Relaxed structures from a DFT study of an O vacancy in a stack of amorphous HfO2 between TaN(001) electrodes with 4.8 more O per nm²

They can include metastable forms and reference structures, such as a clean host or a free molecule. Learned potentials proposed many of the starting structures, and made any amorphous part.

A periodic cell (Hf57N65O126Ta65), relaxed in r2SCAN:
313
Lattice="11.2093 0 0 0 11.2093 0 -0.2153 0.2225 28.7962" pbc="T T T"
Ta 10.767 0.145 0.025
Ta 3.635 1.143 0.033
N 5.827 1.339 0.062
Ta 7.873 1.92 0.081
Ta 1.079 2.775 0.112
Ta 5.515 3.603 0.072
Ta 9.717 4.295 0.143
Ta 7.151 6.296 0.054
Ta 1.973 9.772 0.069
N 4.146 10.176 0.114
N 8.358 10.815 0.11
N 3.283 3.25 0.168
N 0.608 4.902 0.229
N 5.059 5.749 0.159
N 9.296 6.608 0.245
N 6.841 8.373 0.207
N 11.045 9.231 0.19
N 2.342 7.648 0.258
N 2.875 5.437 1.546
Ta 1.63 0.568 2.032
N 0.235 7.064 2.047
N 6.222 10.404 2.037
N 3.719 1.28 2.138
Ta 10.273 2.398 2.095
Ta 7.644 3.933 2.06
N 4.58 7.997 2.1
N 8.974 8.786 2.09
N 10.588 0.15 2.314
Ta 5.906 1.364 2.32
N 8.127 1.769 2.268
Ta 3.212 3.477 2.306
N 5.444 3.588 2.299
N 7.079 6.085 2.258
N 2.055 9.557 2.264
Ta 4.094 10.259 2.271
Ta 8.322 10.796 2.274
N 1.184 2.783 2.367
N 9.826 4.522 2.434
Ta 0.881 5.011 2.352
Ta 4.866 5.758 2.38
Ta 9.243 6.678 2.384
Ta 2.446 7.343 2.366
Ta 6.814 8.323 2.36
Ta 11.14 9.211 2.398
N 1.658 0.68 4.233
Ta 3.781 0.919 4.262
N 10.102 2.208 4.305
N 7.544 4.02 4.33
Ta 0.291 7.142 4.313
Ta 4.573 7.813 4.33
Ta 7.916 1.809 4.43
Ta 7.269 6.294 4.42
Ta 8.803 8.685 4.401
Ta 6.351 10.63 4.353
N 8.588 10.896 4.428
Ta 10.772 0.146 4.55
N 3.205 3.108 4.517
Ta 5.302 3.739 4.495
Ta 2.879 5.364 4.515
Ta 1.855 9.733 4.457
N 4.136 10.007 4.536
N 5.771 1.585 4.589
Ta 1.036 2.735 4.582
N 0.671 4.963 4.561
N 9.453 6.555 4.606
N 2.417 7.594 4.58
N 6.631 8.449 4.649
Ta 9.748 4.401 4.666
N 5.099 5.821 4.705
N 10.913 9.188 4.676
Ta 1.467 0.677 6.545
N 3.58 0.984 6.49
N 6.282 10.634 6.54
N 7.951 1.81 6.607
Ta 10.135 2.462 6.586
Ta 7.788 4.019 6.59
N 4.498 7.968 6.608
N 2.049 9.746 6.642
Ta 8.399 10.799 6.609
Ta 3.426 3.151 6.727
N 5.614 3.735 6.668
Ta 0.648 4.781 6.713
N 2.811 5.368 6.723
N 7.18 6.22 6.665
N 0.308 7.024 6.676
N 8.847 8.79 6.653
N 10.496 0.214 6.774
Ta 5.667 1.551 6.8
Ta 9.316 6.802 6.786
Ta 2.412 7.609 6.779
N 1.167 2.765 6.853
Ta 6.601 8.401 6.878
Ta 11.097 9.211 6.924
Ta 4.219 10.137 6.863
N 9.802 4.637 7.005
Ta 4.997 5.806 6.99
N 1.593 0.597 8.714
N 10.183 2.364 8.698
N 8.441 10.905 8.74
Ta 3.808 0.969 8.82
Ta 8.107 2.128 8.759
N 3.113 3.085 8.847
N 7.664 4.143 8.784
N 0.704 4.989 8.85
Ta 6.34 10.396 8.806
Ta 5.276 3.691 8.899
Ta 7.252 6.211 8.914
N 9.332 6.755 8.925
N 2.456 7.437 8.902
Ta 4.606 7.87 8.932
Ta 1.856 9.651 8.919
Ta 10.527 11.256 8.907
N 5.99 1.498 8.966
Ta 2.881 5.239 8.995
Ta 0.274 7.257 8.973
N 4.067 9.982 9.048
N 6.936 8.357 9.08
N 10.815 9.238 9.178
N 5.029 5.778 9.287
Ta 9.883 4.497 9.354
Ta 0.944 2.505 9.46
Ta 8.81 8.89 9.86
O 11.095 0.898 10.598
O 8.003 2.224 10.763
O 10.99 3.505 10.842
O 6.173 10.578 10.787
O 4.048 0.842 10.918
O 5.169 3.479 10.883
O 2.703 4.997 10.93
O 7.175 5.874 10.897
O 0.662 7.127 11.003
O 2.137 9.675 10.963
O 1.889 2.231 11.134
O 9.745 5.399 11.093
O 4.659 7.891 11.062
O 9.108 10.315 11.148
Hf 6.07 1.383 11.265
O 8.513 8.013 11.535
Hf 5.273 5.938 11.562
Hf 4.206 9.931 11.557
Hf 0.676 5.214 11.945
Hf 3.438 3.057 12.248
Hf 0.79 0.862 12.394
Hf 8.611 6.206 12.55
Hf 1.287 8.479 12.512
Hf 8.835 2.554 12.601
O 0.157 10.177 12.724
O 7.491 1.097 12.866
Hf 9.307 9.535 12.95
O 5.168 2.223 13.011
O 7.849 4.267 13.007
O 4.352 4.86 13.035
O 6.492 6.631 13.098
O 5.234 10.709 13.094
O 1.859 4.03 13.206
O 10.367 7.828 13.216
O 3.125 9.12 13.249
O 10.567 1.832 13.343
O 1.618 6.547 13.346
O 2.531 1.29 13.357
O 10.513 5.283 13.503
Hf 5.941 0.856 14.233
O 7.684 8.96 14.198
Hf 2.991 5.204 14.541
O 9.437 10.796 14.556
O 8.573 2.61 14.736
O 4.244 6.963 14.657
O 8.476 6.224 14.819
Hf 6.277 7.557 14.836
O 1.168 8.548 14.841
Hf 11.064 6.707 14.877
Hf 7.445 4.296 15.039
O 3.351 3.193 15.118
O 0.645 0.435 15.228
Hf 3.257 8.564 15.324
Hf 2.516 1.211 15.37
Hf 9.985 1.406 15.539
O 4.434 0.68 15.607
O 5.16 9.221 15.699
O 7.038 0.157 15.8
O 1.608 6.121 15.845
O 6.155 3.033 15.944
O 10.001 8.318 15.893
Hf 8.313 9.78 16.024
O 6.301 5.872 16.075
Hf 0.345 9.808 16.165
O -0.092 2.88 16.31
O 2.52 10.287 16.476
O 7.338 8.07 16.684
O 3.743 5.128 16.759
O 10.524 5.742 16.8
Hf 4.336 3.217 16.949
O 8.396 4.336 16.884
Hf 8.607 6.482 16.919
O 9.881 10.792 16.962
Hf 5.456 10.759 17.085
O 2.669 2.023 17.226
O 3.47 7.648 17.232
O 8.993 1.806 17.503
Hf 10.347 3.895 17.752
Hf 2.094 6.191 17.838
O 5.398 1.562 17.862
Hf 5.234 6.39 17.853
O 0.819 8.887 17.906
O 7.188 10.177 17.954
O 0.829 0.509 18.1
Hf 7.236 2.72 18.06
O 5.724 4.261 18.402
O 9.405 7.617 18.414
O 1.251 4.337 18.475
O 7.317 6.293 18.657
Hf 2.269 10.309 18.702
O 4.424 10.585 18.839
Hf 10.135 0.361 18.872
Hf 1.695 2.3 18.957
O 5.57 8.071 19.118
Hf 7.607 8.511 19.129
O 10.876 2.405 19.198
O 3.646 3.073 19.23
O 3.725 5.914 19.162
O 8.503 3.686 19.347
O 0.971 6.788 19.501
Hf 10.862 8.393 19.582
O 9.289 9.826 19.564
O 6.784 1.613 19.796
Hf 4.693 1.324 19.851
O 2.656 0.803 19.977
O 0.593 10.205 20.064
O 2.814 9.021 20.169
O 10.304 4.997 20.286
Hf 4.529 4.496 20.372
Hf 8.195 5.416 20.397
O 9.167 1.17 20.464
O 8.431 7.377 20.787
Hf 4.772 9.097 20.78
Hf 10.01 2.938 21.018
Hf 1.093 5.393 21.032
O 6.988 9.462 20.987
O 6.335 4.932 21.235
Hf 7.467 0.361 21.295
O 0.977 3.203 21.306
O 5.288 11.285 21.375
O 4.875 2.738 21.498
O 3.083 5.003 21.646
O 10.895 8.445 21.717
O 4.754 7.433 21.812
Hf 1.628 9.584 21.869
O 8.574 4.175 22.12
O 1.887 7.193 22.107
Hf 8.606 8.615 22.394
O 3.546 9.943 22.398
O 8.909 10.627 22.442
O 0.838 11.288 22.613
O 7.209 1.699 22.711
O 10.356 1.943 22.712
O 0.102 5.365 22.745
Hf 6.307 3.519 22.842
Hf 3.692 6.427 23.122
O 9.365 6.905 23.185
Hf 4.419 0.295 23.332
Hf 1.051 2.372 23.306
Hf 0.303 7.368 23.493
Hf 10.356 11.13 23.747
Hf 9.444 4.903 23.84
O 2.805 1.385 23.924
O 4.81 4.74 23.861
O 7.404 8.413 24.024
O 1.473 9.031 23.996
O 6.221 10.853 24.011
O 10.041 9.071 24.213
O 5.273 2.151 24.332
O 2.117 3.816 24.34
O 4.54 7.958 24.521
O 7.556 3.483 24.558
O 2.135 6.616 24.605
O 10.767 3.567 24.652
O 9.038 1.019 24.822
O 0.48 1.131 25.003
Hf 7.101 1.352 25.048
O 8.083 5.831 24.972
O 3.756 10.436 25.028
O 10.689 6.269 25.091
Hf 8.945 7.656 25.335
Hf 6.051 9.289 25.299
Hf 3.921 3.445 25.368
Hf 2.837 8.428 25.489
Hf 0.98 4.91 25.696
Hf 2.249 0.408 25.791
Hf 10.067 2.267 26.306
Hf 7.394 4.52 26.405
O 7.855 9.001 26.517
O 6.339 11.202 26.517
O 2.873 4.752 26.581
O 3.405 1.74 26.664
O 7.834 2.27 26.792
O 5.404 3.834 26.764
O 9.422 4.354 26.829
O 1.911 9.847 26.79
O 0.659 3.214 26.897
O 10.294 0.348 26.96
O 6.888 6.449 26.973
O 1.043 6.55 27.083
O 3.532 7.268 27.064
O 10.043 8.033 27.051
O 5.111 9.126 27.093
Ta 2.638 5.871 28.268
Ta 8.708 8.959 28.36
Ta 6.023 10.605 28.352
N 1.374 0.924 28.497
N 7.369 4.341 28.634
Ta -0.03 7.309 28.59
N 9.849 2.407 28.657
Ta 4.376 8.13 28.689

A periodic cell (Hf57N65O125Ta65), relaxed in HSE06:
312
Lattice="11.2093 0 0 0 11.2093 0 -0.2153 0.2225 28.7962" pbc="T T T"
Ta 10.802 0.16 0.044
Ta 3.715 1.172 0.065
N 5.857 1.388 0.094
Ta 7.884 1.938 0.094
Ta 1.106 2.728 0.098
Ta 5.512 3.676 0.099
Ta 9.8 4.262 0.116
N 5.161 5.777 0.138
N 9.497 6.562 0.106
Ta 2.058 9.794 0.11
N 4.191 10.201 0.124
N 8.397 10.856 0.13
N 3.312 3.263 0.178
N 0.663 4.862 0.204
Ta 7.422 6.316 0.172
N 6.886 8.342 0.223
N 11.147 9.252 0.22
N 2.401 7.662 0.276
N 2.924 5.445 1.542
Ta 1.666 0.565 2.021
Ta 7.661 3.995 2.046
N 9.065 8.783 2.021
N 6.272 10.392 2.005
N 3.751 1.275 2.148
Ta 10.305 2.38 2.067
N 0.279 7.06 2.087
Ta 9.226 6.629 2.199
N 4.633 7.983 2.151
N 10.629 0.143 2.304
Ta 5.951 1.351 2.333
N 8.144 1.81 2.265
N 1.218 2.785 2.325
Ta 3.244 3.484 2.312
N 5.479 3.579 2.299
Ta 0.924 5.019 2.319
Ta 6.915 8.33 2.346
N 2.122 9.56 2.292
Ta 4.143 10.266 2.298
Ta 8.37 10.807 2.276
N 9.868 4.507 2.385
Ta 4.911 5.761 2.363
N 7.045 6.122 2.369
Ta 2.48 7.349 2.38
Ta 0.005 9.203 2.402
N 1.703 0.681 4.223
Ta 3.839 0.928 4.249
N 10.149 2.223 4.294
N 7.561 4.036 4.308
Ta 0.36 7.146 4.347
Ta 4.56 7.784 4.344
Ta 8.822 8.686 4.343
N 9.514 6.576 4.42
Ta 6.376 10.628 4.362
N 8.608 10.924 4.439
Ta 10.795 0.142 4.525
Ta 7.957 1.856 4.454
Ta 1.078 2.68 4.542
N 3.226 3.104 4.5
Ta 5.329 3.732 4.476
N 0.695 4.926 4.517
Ta 2.892 5.355 4.505
Ta 1.876 9.779 4.468
N 4.169 10.007 4.528
N 5.822 1.593 4.585
Ta 9.768 4.421 4.627
Ta 7.348 6.239 4.582
N 2.438 7.632 4.567
N 6.632 8.401 4.571
N 10.947 9.192 4.648
N 5.145 5.807 4.657
Ta 1.474 0.67 6.508
N 3.575 1.001 6.455
Ta 10.139 2.51 6.535
N 6.319 10.634 6.542
N 7.973 1.819 6.618
Ta 7.747 4.027 6.578
N 4.588 8.056 6.59
N 8.881 8.764 6.606
Ta 8.465 10.777 6.611
N 10.517 0.255 6.702
Ta 3.419 3.115 6.695
N 5.579 3.728 6.683
Ta 0.603 4.818 6.705
N 2.746 5.256 6.683
N 7.129 6.207 6.725
Ta 9.281 6.76 6.652
N 0.329 7.054 6.675
Ta 2.598 7.415 6.704
N 2.054 9.649 6.664
Ta 5.674 1.508 6.776
N 1.151 2.789 6.763
Ta 6.682 8.433 6.829
Ta 4.208 10.204 6.809
Ta 4.898 5.859 6.933
Ta 11.061 9.223 6.893
N 9.76 4.646 6.963
N 1.589 0.62 8.677
Ta 8.135 2.16 8.744
N 10.199 2.368 8.651
N 8.469 10.963 8.735
Ta 3.791 1 8.767
N 3.081 3.087 8.82
N 7.642 4.156 8.764
N 0.692 4.991 8.787
N 9.347 6.727 8.848
N 2.425 7.496 8.795
Ta 6.35 10.379 8.773
Ta 10.62 11.259 8.809
N 5.985 1.51 8.918
Ta 5.218 3.714 8.882
Ta 2.9 5.212 8.935
Ta 7.326 6.234 8.882
Ta 0.261 7.278 8.922
Ta 4.664 7.921 8.872
Ta 1.798 9.663 8.898
N 4.062 10.015 8.959
N 6.905 8.32 9.065
N 5.046 5.811 9.194
N 10.766 9.22 9.167
Ta 9.851 4.499 9.313
Ta 0.942 2.559 9.419
Ta 8.756 9.038 9.842
O 11.073 0.924 10.542
O 7.982 2.229 10.74
O 11.028 3.551 10.79
O 6.137 10.591 10.751
O 4.021 0.842 10.878
O 5.152 3.482 10.856
O 2.728 5.034 10.896
O 7.143 5.89 10.851
O 2.121 9.655 10.914
O 0.653 7.129 10.954
O 4.636 7.908 11.005
O 1.871 2.243 11.089
O 9.695 5.376 11.066
Hf 6.031 1.395 11.204
O 9.003 10.369 11.179
Hf 5.227 5.955 11.503
O 8.552 8.03 11.497
Hf 4.182 9.928 11.502
Hf 0.655 5.238 11.916
Hf 3.414 3.075 12.193
Hf 0.74 0.897 12.333
Hf 8.562 6.215 12.501
Hf 1.258 8.494 12.486
Hf 8.764 2.561 12.599
O 0.138 10.206 12.676
O 7.41 1.13 12.841
Hf 9.292 9.534 12.935
O 5.092 2.175 12.981
O 7.805 4.279 13.011
O 4.338 4.863 13.01
O 6.443 6.659 13.045
O 5.197 10.63 13.073
O 1.851 4.056 13.172
O 10.399 7.869 13.216
O 3.081 9.116 13.227
O 2.461 1.321 13.337
O 10.516 1.844 13.322
O 1.594 6.569 13.338
O 10.488 5.332 13.47
Hf 5.877 0.791 14.182
O 7.675 8.941 14.183
Hf 2.976 5.211 14.514
O 9.359 10.829 14.503
O 8.53 2.615 14.73
O 4.222 6.962 14.651
O 8.404 6.235 14.802
Hf 6.265 7.542 14.815
Hf 11.072 6.733 14.858
O 1.153 8.572 14.868
Hf 7.424 4.304 15.055
O 3.299 3.206 15.154
O 0.626 0.433 15.262
Hf 2.49 1.23 15.342
Hf 3.238 8.562 15.313
Hf 9.962 1.403 15.489
O 4.395 0.679 15.599
O 5.141 9.21 15.701
O 6.97 0.132 15.773
O 1.613 6.135 15.84
O 9.982 8.325 15.905
O 6.131 3.084 16.022
Hf 8.286 9.785 15.988
O 6.275 5.887 16.088
Hf 0.358 9.806 16.232
O 11.047 2.85 16.366
O 2.501 10.257 16.531
O 7.329 8.082 16.681
O 3.731 5.127 16.788
O 10.509 5.754 16.77
O 8.387 4.354 16.889
Hf 8.593 6.505 16.908
O 9.858 10.815 16.886
Hf 4.291 3.213 16.98
Hf 5.428 10.757 17.086
O 2.624 1.979 17.236
O 3.477 7.638 17.242
O 8.885 1.76 17.507
Hf 10.344 3.952 17.781
Hf 2.105 6.186 17.84
O 5.37 1.562 17.883
Hf 5.224 6.397 17.87
O 0.802 8.856 17.959
O 7.174 10.18 17.95
Hf 7.186 2.746 18.073
O 0.745 0.414 18.221
O 1.236 4.318 18.452
O 5.684 4.269 18.458
O 9.39 7.575 18.455
O 7.306 6.301 18.662
Hf 9.98 0.441 18.779
Hf 2.259 10.249 18.786
Hf 1.661 2.263 18.943
O 4.421 10.595 18.867
Hf 7.622 8.527 19.143
O 10.841 2.403 19.191
O 3.721 5.917 19.18
O 5.592 8.072 19.164
O 3.608 3.057 19.256
O 8.497 3.686 19.334
O 0.979 6.775 19.526
O 9.336 9.838 19.496
Hf 10.835 8.365 19.644
O 6.744 1.631 19.844
Hf 4.67 1.308 19.871
O 2.63 0.795 19.99
O 10.305 4.984 20.232
O 2.915 8.979 20.225
O 0.705 10.006 20.217
Hf 4.505 4.489 20.393
Hf 8.183 5.409 20.39
O 9.122 1.153 20.486
O 8.392 7.364 20.849
Hf 4.825 9.065 20.83
Hf 10.01 2.912 21.021
O 7.012 9.491 21.01
Hf 1.042 5.42 21.061
O 6.336 4.91 21.257
Hf 7.436 0.404 21.381
O 0.922 3.247 21.374
O 5.277 11.309 21.432
O 4.84 2.757 21.553
O 3.035 5.054 21.642
O 10.723 8.316 21.812
O 4.758 7.416 21.885
Hf 1.684 9.471 21.947
O 8.651 4.145 22.077
O 1.823 7.248 22.173
Hf 8.541 8.566 22.499
O 3.568 9.928 22.464
O 8.85 10.593 22.504
O 10.382 1.853 22.698
O -0.035 5.47 22.728
O 0.883 11.207 22.691
O 7.234 1.761 22.825
Hf 6.27 3.558 22.894
Hf 3.646 6.424 23.165
Hf 4.366 0.284 23.378
Hf 1.051 2.358 23.35
O 8.936 6.754 23.473
Hf 0.212 7.387 23.604
Hf 10.36 11.11 23.74
Hf 9.456 4.846 23.832
O 4.741 4.74 23.862
O 2.863 1.476 24.032
O 6.16 10.834 24.034
O 1.411 8.998 24.082
O 7.324 8.44 24.159
O 9.975 9.001 24.209
O 2.083 3.852 24.343
O 5.394 2.227 24.453
O 7.604 4.12 24.495
O 10.805 3.528 24.602
O 2.036 6.59 24.633
O 4.45 7.942 24.57
O 9.032 1.025 24.836
O 0.49 1.102 25.016
Hf 7.063 1.188 25.119
O 10.551 6.215 25.148
O 3.716 10.44 25.083
Hf 3.872 3.429 25.392
Hf 5.962 9.289 25.374
Hf 8.833 7.683 25.537
Hf 2.763 8.379 25.567
Hf 0.95 4.895 25.748
Hf 2.236 0.415 25.898
Hf 10.1 2.213 26.306
Hf 7.372 4.415 26.551
O 2.839 4.735 26.581
O 7.534 6.408 26.574
O 7.837 9.107 26.595
O 6.277 11.157 26.563
O 3.45 1.744 26.703
O 7.789 2.258 26.737
O 9.454 4.275 26.743
O 5.37 3.891 26.786
O 1.92 9.839 26.838
O 0.693 3.15 26.868
O 10.332 0.317 26.975
O 10.099 8.218 27.041
O 1.033 6.595 27.085
O 3.53 7.216 27.07
O 5.117 9.047 27.176
Ta 2.644 5.869 28.284
Ta 8.776 8.999 28.438
N 1.439 0.904 28.495
Ta 6.037 10.497 28.453
N 9.874 2.396 28.627
Ta -0.002 7.372 28.599
N 7.405 4.373 28.659
Ta 4.356 8.045 28.752

A periodic cell (Hf57N65O125Ta65, net moment 1 μB), relaxed in HSE06:
312
Lattice="11.2093 0 0 0 11.2093 0 -0.2153 0.2225 28.7962" pbc="T T T"
Ta 10.799 0.149 0.032
Ta 3.676 1.157 0.049
N 5.857 1.356 0.083
Ta 7.889 1.931 0.077
Ta 1.113 2.743 0.097
Ta 5.544 3.639 0.068
Ta 9.771 4.265 0.132
N 5.161 5.766 0.11
Ta 7.341 6.322 0.132
Ta 2.042 9.786 0.09
N 4.188 10.193 0.121
N 8.392 10.839 0.122
N 3.324 3.248 0.164
N 0.642 4.871 0.207
N 9.417 6.587 0.201
N 6.882 8.36 0.209
N 11.117 9.24 0.192
N 2.377 7.661 0.255
N 2.927 5.44 1.522
Ta 1.679 0.566 2.02
Ta 7.664 3.922 2.022
N 6.289 10.376 2.027
N 3.76 1.271 2.142
Ta 10.322 2.38 2.076
N 0.275 7.056 2.058
N 4.625 7.98 2.107
N 9.025 8.783 2.056
N 10.64 0.142 2.297
Ta 5.947 1.348 2.33
N 8.165 1.771 2.257
N 1.229 2.785 2.332
Ta 3.251 3.477 2.29
N 5.482 3.574 2.28
Ta 0.926 5.013 2.309
Ta 4.908 5.748 2.344
N 7.091 6.046 2.251
Ta 9.247 6.658 2.317
Ta 6.877 8.272 2.329
N 2.115 9.562 2.272
Ta 4.16 10.264 2.284
Ta 8.372 10.796 2.279
N 9.857 4.509 2.391
Ta 2.481 7.346 2.355
Ta 11.189 9.195 2.395
N 1.706 0.685 4.221
Ta 3.828 0.914 4.249
N 10.148 2.217 4.296
N 7.577 4.017 4.292
Ta 0.322 7.142 4.31
Ta 4.614 7.803 4.312
Ta 7.949 1.829 4.429
Ta 7.295 6.268 4.375
Ta 8.839 8.756 4.372
Ta 1.88 9.754 4.449
Ta 6.399 10.625 4.357
N 8.629 10.952 4.421
Ta 10.813 0.15 4.525
Ta 1.088 2.725 4.536
N 3.254 3.113 4.482
Ta 5.358 3.741 4.472
N 0.691 4.949 4.5
Ta 2.9 5.367 4.477
N 2.447 7.615 4.532
N 4.178 10.003 4.518
N 5.809 1.587 4.578
Ta 9.771 4.418 4.633
N 9.451 6.6 4.553
N 6.686 8.428 4.616
N 5.13 5.812 4.66
N 10.955 9.196 4.654
Ta 1.492 0.668 6.505
N 3.606 0.988 6.456
Ta 10.164 2.499 6.546
N 6.348 10.628 6.525
N 8 1.819 6.609
Ta 7.798 4.037 6.562
N 7.19 6.222 6.644
N 0.356 7.031 6.638
N 4.555 7.999 6.564
N 8.886 8.773 6.634
N 2.092 9.7 6.63
Ta 8.467 10.777 6.583
N 10.535 0.227 6.724
Ta 3.455 3.12 6.681
N 5.625 3.731 6.665
Ta 0.668 4.804 6.684
N 2.812 5.329 6.655
Ta 2.506 7.536 6.689
Ta 5.704 1.532 6.757
N 1.191 2.771 6.785
Ta 9.358 6.787 6.79
Ta 6.639 8.388 6.847
Ta 4.258 10.165 6.82
Ta 4.968 5.819 6.929
Ta 11.119 9.198 6.902
N 9.816 4.646 6.959
N 1.621 0.62 8.677
Ta 8.148 2.152 8.74
N 10.226 2.379 8.661
N 8.489 10.909 8.71
Ta 3.823 0.934 8.758
N 3.141 3.109 8.792
N 7.689 4.15 8.758
N 0.752 4.961 8.774
N 2.442 7.473 8.804
Ta 6.391 10.391 8.763
Ta 10.633 11.271 8.848
N 6.002 1.504 8.916
Ta 5.259 3.719 8.861
Ta 2.957 5.274 8.937
Ta 7.365 6.225 8.872
Ta 0.245 7.213 8.907
Ta 4.577 7.826 8.865
Ta 1.843 9.678 8.887
N 9.384 6.73 8.976
N 7.002 8.366 9.027
N 4.098 9.956 8.978
N 5.13 5.787 9.176
N 10.833 9.229 9.162
Ta 9.887 4.488 9.337
Ta 1.004 2.589 9.394
Ta 8.862 8.936 9.848
O 11.102 0.95 10.543
O 7.996 2.213 10.736
O 6.174 10.577 10.735
O 5.169 3.457 10.85
O -0.078 3.596 10.774
O 4.038 0.774 10.858
O 2.985 5.134 10.895
O 7.097 5.891 10.858
O 2.135 9.619 10.895
O 0.628 7.084 10.975
O 4.614 7.867 10.971
O 1.935 2.26 11.059
O 9.597 5.225 11.137
O 9.081 10.318 11.142
Hf 6.033 1.377 11.19
Hf 5.144 5.897 11.493
O 8.604 7.987 11.515
Hf 4.194 9.885 11.484
Hf 0.559 5.263 12.009
Hf 3.436 3.084 12.224
Hf 0.74 0.957 12.346
Hf 8.421 6.178 12.498
Hf 1.26 8.51 12.483
Hf 8.712 2.572 12.618
O 0.182 10.267 12.671
O 7.403 1.101 12.832
Hf 9.317 9.549 12.942
O 5.087 2.122 12.972
O 7.698 4.259 13.033
O 6.368 6.68 13.032
O 1.845 4.085 13.138
O 4.364 4.82 13.085
O 5.219 10.548 13.061
O 10.482 7.96 13.247
O 3.08 9.109 13.222
O 2.457 1.361 13.349
O 10.488 1.896 13.311
O 1.58 6.581 13.369
O 10.427 5.397 13.512
Hf 5.864 0.723 14.165
O 7.681 8.952 14.173
Hf 2.962 5.23 14.54
O 9.356 10.852 14.493
O 8.487 2.624 14.739
O 4.198 6.971 14.669
O 8.292 6.26 14.788
Hf 6.258 7.549 14.812
Hf 11.077 6.798 14.894
O 1.171 8.603 14.908
Hf 7.357 4.306 15.078
O 3.263 3.221 15.174
O 0.608 0.467 15.263
Hf 3.24 8.585 15.33
Hf 2.479 1.245 15.362
Hf 9.93 1.421 15.493
O 4.388 0.68 15.584
O 5.141 9.23 15.708
O 6.97 0.149 15.772
O 1.587 6.147 15.865
O 9.98 8.363 15.898
Hf 8.28 9.797 15.985
O 6.088 3.106 16.059
O 6.232 5.908 16.116
Hf 0.355 9.845 16.248
O 11.025 2.881 16.328
O 2.491 10.298 16.544
O 10.46 5.772 16.749
O 7.321 8.103 16.677
O 3.7 5.149 16.798
O 8.351 4.367 16.889
Hf 8.55 6.509 16.919
O 9.837 10.846 16.884
Hf 4.25 3.237 17.011
Hf 5.42 10.78 17.097
O 2.594 1.989 17.254
O 3.455 7.663 17.25
O 8.878 1.804 17.506
Hf 10.321 3.951 17.753
O 5.34 1.578 17.888
Hf 2.073 6.212 17.865
Hf 5.194 6.42 17.883
O 7.165 10.201 17.949
O 0.792 8.868 17.962
Hf 7.16 2.772 18.088
O 0.719 0.435 18.23
O 1.194 4.334 18.431
O 9.373 7.605 18.433
O 5.654 4.287 18.474
O 7.289 6.318 18.672
Hf 9.959 0.468 18.783
Hf 2.245 10.265 18.794
O 4.408 10.604 18.871
Hf 1.63 2.283 18.974
Hf 7.606 8.539 19.14
O 10.808 2.435 19.195
O 3.686 5.936 19.191
O 5.574 8.092 19.152
O 3.578 3.076 19.257
O 8.471 3.722 19.344
O 0.938 6.779 19.543
O 9.314 9.865 19.501
Hf 10.812 8.382 19.648
O 6.735 1.626 19.831
Hf 4.653 1.322 19.876
O 2.615 0.807 19.996
O 2.895 8.979 20.216
O 0.693 10.02 20.212
O 10.271 5.006 20.32
Hf 4.479 4.507 20.396
Hf 8.168 5.428 20.424
O 9.112 1.177 20.491
O 8.404 7.394 20.828
Hf 4.802 9.08 20.826
Hf 9.979 2.942 21.049
O 6.994 9.487 21.008
Hf 1.025 5.425 21.101
O 0.921 3.237 21.348
O 6.299 4.937 21.253
Hf 7.439 0.379 21.355
O 5.268 11.304 21.421
O 4.837 2.759 21.524
O 3.025 5.05 21.666
O 10.74 8.342 21.806
O 4.75 7.42 21.866
Hf 1.663 9.469 21.946
O 8.552 4.148 22.116
O 1.818 7.253 22.178
Hf 8.543 8.562 22.503
O 3.554 9.927 22.457
O 8.851 10.586 22.504
O 10.36 1.88 22.706
O 0.823 11.195 22.684
O 7.207 1.722 22.79
Hf 6.284 3.536 22.845
O 0.012 5.427 22.793
Hf 3.662 6.429 23.164
Hf 1.028 2.339 23.339
Hf 4.397 0.28 23.372
O 9.072 6.767 23.372
Hf 0.189 7.376 23.598
Hf 10.343 11.069 23.771
O 4.781 4.747 23.867
Hf 9.403 4.834 23.92
O 2.814 1.386 23.968
O 6.208 10.834 24.039
O 1.394 9.006 24.09
O 7.309 8.318 24.15
O 9.943 8.982 24.235
O 5.322 2.181 24.391
O 2.111 3.803 24.35
O 7.587 3.809 24.521
O 10.805 3.52 24.629
O 2.068 6.592 24.629
O 4.472 7.942 24.558
O 9.033 1.029 24.833
O 0.476 1.096 25.025
Hf 7.08 1.276 25.087
O 3.75 10.426 25.071
O 10.594 6.214 25.156
Hf 3.911 3.449 25.389
Hf 6.008 9.293 25.36
Hf 8.801 7.523 25.499
Hf 2.782 8.393 25.536
Hf 0.974 4.894 25.712
Hf 2.252 0.406 25.837
Hf 10.103 2.219 26.306
Hf 7.428 4.483 26.481
O 2.865 4.751 26.577
O 7.864 9.076 26.56
O 6.32 11.187 26.55
O 3.433 1.738 26.68
O 7.821 2.275 26.756
O 5.418 3.877 26.762
O 9.464 4.309 26.764
O 7.367 6.482 26.794
O 1.927 9.846 26.824
O 0.692 3.171 26.881
O 10.309 0.311 26.974
O 10.059 8.092 27.041
O 1.045 6.578 27.086
O 3.543 7.247 27.062
O 5.134 9.087 27.153
Ta 2.657 5.889 28.264
Ta 8.751 8.994 28.377
Ta 6.052 10.554 28.411
N 1.412 0.904 28.5
N 9.878 2.396 28.639
N 7.406 4.365 28.627
Ta -0.014 7.353 28.584
Ta 4.369 8.084 28.725
